Relaxed structures: Pnma SrCaGe(100) on R-3m NaHoS2(0001)

3 cells of SrCaGe(100) on 10 of NaHoS2(0001), with [01-1] along [5-1-40]; the film is strained by +4.1% and −4.5% in the plane and +0.3% along its normal. The learned potential PET-MAD placed the film on the substrate, for up to three pairs of terminations. DFT then relaxed up to 6 Å on each side of the interface, with the rest of the substrate held and the rest of the film rigid, and the same atoms of each slab alone.

The interface (36 Ca, 36 Ge, 30 Ho, 30 Na, 60 S and 36 Sr atoms), relaxed in r2SCAN+rVV10:
228
Lattice="-1.9662 -10.2168 0 11.7973 -6.8112 0 0 0 57.6" pbc="T T F"
Na 1.938 -10.233 7.087
Na 9.803 -10.233 7.087
Na -0.028 -6.828 7.087
Na 7.836 -6.827 7.087
Na 5.87 -3.422 7.087
S 3.921 -11.358 8.445
S 1.955 -7.953 8.445
S 9.82 -7.953 8.445
S -0.011 -4.547 8.445
S 7.854 -4.547 8.445
S 9.836 -14.753 8.502
S 0.005 -11.347 8.502
S 7.87 -11.347 8.502
S 5.904 -7.942 8.502
S 3.937 -4.536 8.502
Ho 7.882 -15.885 9.97
Ho 5.915 -12.48 9.97
Ho 9.809 -12.499 10.029
Ho -0.022 -9.094 10.029
Ho 3.949 -9.074 9.97
Ho 7.843 -9.094 10.029
Ho 1.983 -5.668 9.97
Ho 5.877 -5.688 10.029
Ho 0.017 -2.263 9.97
Ho 3.911 -2.283 10.029
S 3.952 -13.609 11.519
S 7.844 -13.634 11.522
S 1.985 -10.204 11.519
S 5.877 -10.228 11.522
S 9.85 -10.204 11.519
S 0.019 -6.798 11.519
S 3.911 -6.823 11.522
S 7.884 -6.798 11.519
S 11.776 -6.823 11.522
S 1.945 -3.417 11.522
Na 9.831 -14.758 13.3
Na 3.932 -11.352 13.3
Na 7.865 -11.352 13.3
Na 1.966 -7.946 13.3
Na 5.899 -7.946 13.3
Na 9.831 -7.946 13.3
Na 0 -4.541 13.3
Na 3.932 -4.541 13.3
Na 7.865 -4.541 13.3
Na 1.966 -1.135 13.3
S 5.899 -12.487 15.069
S 9.831 -12.487 15.069
S 0 -9.082 15.069
S 3.933 -9.082 15.069
S 7.865 -9.082 15.069
S 1.966 -5.676 15.069
S 5.899 -5.676 15.069
S 9.831 -5.676 15.069
S 0 -2.27 15.069
S 3.932 -2.27 15.069
Ho 7.865 -13.622 16.575
Ho 1.966 -10.217 16.575
Ho 5.899 -10.217 16.575
Ho 9.831 -10.217 16.575
Ho 0 -6.811 16.575
Ho 3.932 -6.811 16.575
Ho 7.865 -6.811 16.575
Ho 1.966 -3.406 16.575
Ho 5.899 -3.406 16.575
Ho 0 0 16.575
S 9.831 -14.758 18.08
S 3.932 -11.352 18.08
S 7.865 -11.352 18.08
S 1.966 -7.946 18.08
S 5.899 -7.946 18.08
S 9.831 -7.946 18.08
S 0 -4.541 18.08
S 3.932 -4.541 18.08
S 7.865 -4.541 18.08
S 1.966 -1.135 18.08
Na 5.899 -12.487 19.85
Na 9.831 -12.487 19.85
Na 0 -9.082 19.85
Na 3.932 -9.082 19.85
Na 7.865 -9.082 19.85
Na 1.966 -5.676 19.85
Na 5.899 -5.676 19.85
Na 9.831 -5.676 19.85
Na 0 -2.27 19.85
Na 3.932 -2.27 19.85
S 1.973 -10.212 21.585
S 0.007 -6.789 21.639
S 3.96 -6.847 21.637
S 1.952 -3.406 21.626
S 5.899 -3.43 21.628
S 9.774 -16.979 21.65
S 7.872 -13.595 21.666
S 5.942 -10.216 21.68
S 9.844 -10.179 21.699
S 7.84 -6.823 21.681
Ho 3.929 -11.353 23.067
Ho -0.017 -11.3 23.055
Ho 1.978 -7.96 23.126
Ho 3.91 -4.592 23.108
Ho 7.861 -4.551 23.126
Ho 9.849 -14.698 23.169
Ho 7.925 -11.353 23.191
Ho 5.879 -7.963 23.214
Ho 9.8 -7.899 23.175
Ho 0.025 -4.555 23.156
S 3.863 -2.274 24.538
S 0.026 -9.062 24.611
S 7.832 -15.804 24.721
S 5.947 -12.513 24.654
S 9.922 -12.448 24.744
S 3.922 -9.18 24.652
S 1.991 -5.75 24.672
S 5.869 -5.67 24.709
S 0.006 -2.166 24.666
S 7.853 -9.104 24.775
Na 3.871 -13.483 25.928
Na 1.868 -3.475 26.107
Sr 9.883 -16.713 26.631
Sr 5.757 -10.441 26.776
Sr 9.976 -10.007 26.795
Na 7.427 -7.04 26.757
Na 2.576 -8.153 26.858
Na 1.594 -11.31 27
Ca 6.976 -14.028 27.212
Ca -0.369 -6.408 27.372
Ca 4.261 -5.354 27.744
Ge 4.173 -13.213 28.641
Ge 8.655 -12.117 28.649
Ge 1.428 -4.34 28.709
Ge 0.417 -9.215 28.829
Ge 9.719 -7.126 28.82
Ge 5.083 -8.077 28.858
Ca 3.248 -10.364 29.592
Ca 7.8 -9.251 29.61
Ca 0.7 -1.46 29.562
Sr 9.389 -14.794 30.334
Sr 6.937 -5.654 30.347
Sr 2.138 -6.859 30.463
Sr 3.645 -3.136 30.846
Sr 6.247 -12.176 30.868
Sr 10.784 -11.081 30.865
Ca 0.542 -9.71 31.92
Ca 5.16 -8.517 31.918
Ca 9.774 -7.45 31.913
Ge 3.318 -10.831 32.623
Ge 7.906 -9.695 32.623
Ge 0.696 -1.749 32.623
Ge 6.922 -14.805 32.862
Ge -0.287 -6.859 32.862
Ge 4.301 -5.723 32.862
Ca 4.177 -13.725 33.568
Ca 8.765 -12.59 33.568
Ca 1.556 -4.643 33.568
Sr 9.805 -16.117 34.591
Sr 2.595 -8.17 34.591
Sr 7.183 -7.035 34.591
Sr 1.221 -12.011 34.948
Sr 5.809 -10.876 34.948
Sr 10.397 -9.741 34.948
Ca 6.849 -14.406 35.971
Ca -0.36 -6.46 35.971
Ca 4.228 -5.325 35.971
Ge 4.102 -13.325 36.674
Ge 8.69 -12.189 36.674
Ge 1.481 -4.243 36.674
Ge 0.499 -9.35 36.923
Ge 5.087 -8.214 36.923
Ge 9.675 -7.079 36.923
Ca 3.245 -10.43 37.627
Ca 7.833 -9.295 37.627
Ca 0.624 -1.348 37.627
Sr 9.413 -14.851 38.651
Sr 2.204 -6.905 38.651
Sr 6.792 -5.769 38.651
Sr 6.199 -12.146 39.005
Sr 10.787 -11.011 39.005
Sr 3.577 -3.064 39.005
Ca 0.573 -9.749 40.03
Ca 5.16 -8.614 40.03
Ca 9.748 -7.479 40.03
Ge 3.318 -10.831 40.737
Ge 7.906 -9.695 40.737
Ge 0.696 -1.749 40.737
Ge 6.922 -14.805 40.977
Ge -0.287 -6.859 40.977
Ge 4.301 -5.723 40.977
Ca 4.177 -13.725 41.682
Ca 8.765 -12.59 41.682
Ca 1.556 -4.643 41.682
Sr 9.805 -16.117 42.706
Sr 2.595 -8.17 42.706
Sr 7.183 -7.035 42.706
Sr 1.221 -12.011 43.062
Sr 5.809 -10.876 43.062
Sr 10.397 -9.741 43.062
Ca 6.849 -14.406 44.085
Ca -0.36 -6.46 44.085
Ca 4.228 -5.325 44.085
Ge 4.102 -13.325 44.788
Ge 8.69 -12.189 44.788
Ge 1.481 -4.243 44.788
Ge 0.499 -9.35 45.037
Ge 5.087 -8.214 45.037
Ge 9.675 -7.079 45.037
Ca 3.245 -10.457 45.688
Ca 7.833 -9.322 45.688
Ca 0.624 -1.376 45.688
Sr 9.427 -14.875 46.756
Sr 2.218 -6.928 46.756
Sr 6.806 -5.793 46.756
Sr 6.212 -12.188 47.145
Sr 10.8 -11.052 47.145
Sr 3.591 -3.106 47.145
Ca 0.609 -9.912 48.101
Ca 5.197 -8.777 48.101
Ca 9.785 -7.642 48.101
Ge 3.305 -10.905 48.724
Ge 7.893 -9.77 48.724
Ge 0.683 -1.823 48.724
Ge 6.987 -14.88 49.259
Ge -0.223 -6.934 49.259
Ge 4.365 -5.799 49.259
Ca 4.149 -13.549 49.896
Ca 8.737 -12.413 49.896
Ca 1.527 -4.467 49.896
Sr 9.777 -16.079 50.524
Sr 2.568 -8.133 50.524
Sr 7.156 -6.998 50.524

The strained slab of Pnma SrCaGe(100) alone (36 Ca, 36 Ge and 36 Sr atoms), relaxed in r2SCAN+rVV10:
108
Lattice="-1.9662 -10.2168 0 11.7973 -6.8112 0 0 0 38.4" pbc="T T F"
Sr 1.256 -12.04 7.497
Sr 5.844 -10.905 7.497
Sr 10.431 -9.769 7.497
Ca 6.871 -14.579 8.083
Ca -0.338 -6.631 8.082
Ca 4.248 -5.498 8.084
Ge 4.036 -13.229 8.784
Ge 8.624 -12.094 8.784
Ge 1.415 -4.146 8.784
Ge 0.517 -9.262 9.296
Ge 5.106 -8.128 9.296
Ge 9.694 -6.993 9.296
Ca 3.209 -10.244 9.899
Ca 7.797 -9.11 9.899
Ca 0.588 -1.163 9.898
Sr 9.397 -14.77 10.845
Sr 2.186 -6.824 10.848
Sr 6.775 -5.689 10.845
Sr 6.186 -12.097 11.267
Sr 10.775 -10.96 11.267
Sr 3.566 -3.015 11.267
Ca 0.57 -9.694 12.307
Ca 5.159 -8.558 12.307
Ca 9.746 -7.422 12.307
Ge 3.316 -10.811 12.996
Ge 7.904 -9.676 12.996
Ge 0.694 -1.729 12.996
Ge 6.92 -14.785 13.235
Ge -0.289 -6.839 13.235
Ge 4.298 -5.704 13.235
Ca 4.175 -13.705 13.941
Ca 8.763 -12.57 13.941
Ca 1.554 -4.623 13.941
Sr 9.802 -16.097 14.964
Sr 2.593 -8.151 14.964
Sr 7.181 -7.015 14.964
Sr 1.219 -11.992 15.32
Sr 5.807 -10.856 15.32
Sr 10.395 -9.721 15.32
Ca 6.847 -14.386 16.344
Ca -0.362 -6.44 16.344
Ca 4.226 -5.305 16.344
Ge 4.1 -13.305 17.046
Ge 8.688 -12.17 17.046
Ge 1.478 -4.223 17.046
Ge 0.497 -9.33 17.295
Ge 5.084 -8.195 17.295
Ge 9.672 -7.059 17.295
Ca 3.243 -10.41 18
Ca 7.831 -9.275 18
Ca 0.622 -1.329 18
Sr 9.411 -14.831 19.023
Sr 2.201 -6.885 19.023
Sr 6.789 -5.75 19.023
Sr 6.197 -12.126 19.378
Sr 10.785 -10.991 19.378
Sr 3.575 -3.044 19.378
Ca 0.57 -9.73 20.403
Ca 5.158 -8.595 20.403
Ca 9.746 -7.459 20.403
Ge 3.316 -10.811 21.11
Ge 7.904 -9.676 21.11
Ge 0.694 -1.729 21.11
Ge 6.92 -14.785 21.349
Ge -0.289 -6.839 21.349
Ge 4.298 -5.704 21.349
Ca 4.175 -13.705 22.055
Ca 8.763 -12.57 22.055
Ca 1.554 -4.623 22.055
Sr 9.802 -16.097 23.078
Sr 2.593 -8.151 23.078
Sr 7.181 -7.015 23.078
Sr 1.219 -11.992 23.435
Sr 5.807 -10.856 23.435
Sr 10.395 -9.721 23.435
Ca 6.847 -14.386 24.458
Ca -0.362 -6.44 24.458
Ca 4.226 -5.305 24.458
Ge 4.1 -13.305 25.16
Ge 8.688 -12.17 25.16
Ge 1.478 -4.223 25.16
Ge 0.497 -9.33 25.41
Ge 5.084 -8.195 25.41
Ge 9.672 -7.059 25.41
Ca 3.243 -10.438 26.061
Ca 7.831 -9.302 26.061
Ca 0.621 -1.356 26.061
Sr 9.425 -14.855 27.128
Sr 2.216 -6.909 27.128
Sr 6.803 -5.773 27.128
Sr 6.21 -12.168 27.517
Sr 10.798 -11.033 27.517
Sr 3.589 -3.086 27.517
Ca 0.607 -9.893 28.474
Ca 5.195 -8.758 28.474
Ca 9.783 -7.622 28.474
Ge 3.303 -10.885 29.096
Ge 7.891 -9.75 29.096
Ge 0.681 -1.804 29.096
Ge 6.985 -14.861 29.632
Ge -0.225 -6.914 29.632
Ge 4.363 -5.779 29.632
Ca 4.147 -13.529 30.269
Ca 8.734 -12.394 30.269
Ca 1.525 -4.447 30.269
Sr 9.775 -16.06 30.897
Sr 2.565 -8.113 30.897
Sr 7.153 -6.978 30.897
